Relaxed surfaces of CsLa3P2Se2 (R-3m)

Miller indices refer to the conventional cell with roughly a = 4.3 Å, c = 47.0 Å. A slab's termination, or an adsorbate's site, needn't be the most stable one. Unless it was free, the lattice is the bulk crystal's, which may come from another functional.

A (0001) slab (1 Cs, 3 La, 2 P and 2 Se atoms), relaxed in r2SCAN with the first 3 atoms held:
8
Lattice="4.3697 0 0 -2.1849 3.7843 0 0 0 29.2223" pbc="T T F"
La 0 0 13.308
P 2.185 1.261 15.036
La 0 2.523 16.782
Se 0 0 8.415
La 2.185 1.261 9.819
P 0 2.523 11.757
Se 0 0 18.588
Cs 2.185 1.261 20.858

A (01-18) slab (4 Cs, 12 La, 8 P and 8 Se atoms), relaxed in r2SCAN:
32
Lattice="4.3697 0 0 0 18.4523 0 0 0 26.6229" pbc="T T F"
Se 0 5.132 8.121
Cs 2.185 8.189 8.135
La 2.185 3.198 8.576
Se 0 11.179 8.706
P 0 1.017 8.752
La 2.185 13.253 8.85
P 0 15.303 8.845
La 2.185 17.436 8.852
Se 2.185 3.219 11.514
Cs 0 6.084 11.582
La 0 1.155 11.727
La 0 10.981 11.738
Se 2.185 8.94 11.843
P 2.185 13.155 11.767
La 0 15.322 11.816
P 2.185 17.444 11.808
Se 0 1.06 14.78
P 0 11.008 14.815
La 2.185 13.13 14.806
La 2.185 8.845 14.896
P 0 15.297 14.856
La 2.185 17.47 14.885
Cs 2.185 3.915 15.041
Se 0 6.781 15.109
La 0 11.016 17.771
P 2.185 13.148 17.778
La 0 15.199 17.773
P 2.185 8.983 17.871
Se 2.185 17.272 17.917
La 0 6.801 18.047
Cs 0 1.811 18.488
Se 2.185 4.867 18.502

A (0 1 -1 11) slab (8 Cs, 24 La, 16 P and 16 Se atoms), relaxed in r2SCAN with the first 30 atoms held:
64
Lattice="8.7395 0 0 2.1849 20.7651 0 0 0 27.6414" pbc="T T F"
Se 4.37 0.253 11.808
Se 8.739 0.253 11.808
La 2.185 2.319 11.969
La 6.555 2.319 11.969
P 4.37 4.461 12.197
P 8.739 4.461 12.197
La 2.185 6.589 12.413
La 6.555 6.589 12.413
P 4.37 8.718 12.629
P 8.739 8.718 12.629
La 2.185 10.859 12.857
La 6.555 10.859 12.857
Se 4.37 12.926 13.018
Se 8.739 12.926 13.018
Cs 2.185 15.707 13.821
Cs 6.555 15.707 13.821
Se 4.37 18.489 14.624
Se 8.739 18.489 14.624
La 2.185 20.556 14.784
La 6.555 20.556 14.784
P 2.185 1.932 15.012
P 6.555 1.932 15.012
La 4.37 4.061 15.228
La 8.739 4.061 15.228
P 2.185 6.189 15.444
P 6.555 6.189 15.444
La 4.37 8.331 15.673
La 8.739 8.331 15.673
Se 2.185 10.397 15.833
Se 6.555 10.397 15.833
Cs 8.74 0.469 8.122
Se 2.166 2.953 8.986
Se 6.574 2.952 8.987
La 4.37 4.922 9.292
La 8.739 4.967 9.306
P 2.194 7.011 9.485
P 6.546 7.01 9.481
La 4.37 9.117 9.721
La 8.739 9.124 9.723
P 2.183 11.184 9.901
P 6.556 11.183 9.911
La 4.366 13.365 10.135
La 8.743 13.366 10.135
Se 2.185 15.375 10.107
Se 6.554 15.352 10.112
Cs 4.416 18.195 10.917
Cs 8.693 18.195 10.918
Cs 4.323 13.22 16.724
Cs 8.786 13.22 16.724
Se 6.554 16.04 17.535
Se 2.186 16.063 17.53
La 8.736 18.049 17.506
La 4.373 18.05 17.506
P 2.183 20.232 17.731
P 6.556 20.231 17.741
La 2.184 1.532 17.921
La 6.555 1.526 17.919
P 4.361 3.639 18.157
P 8.748 3.64 18.16
La 2.185 5.728 18.349
La 6.555 5.683 18.336
Se 4.389 7.697 18.656
Se 8.72 7.698 18.654
Cs 6.554 10.181 19.52
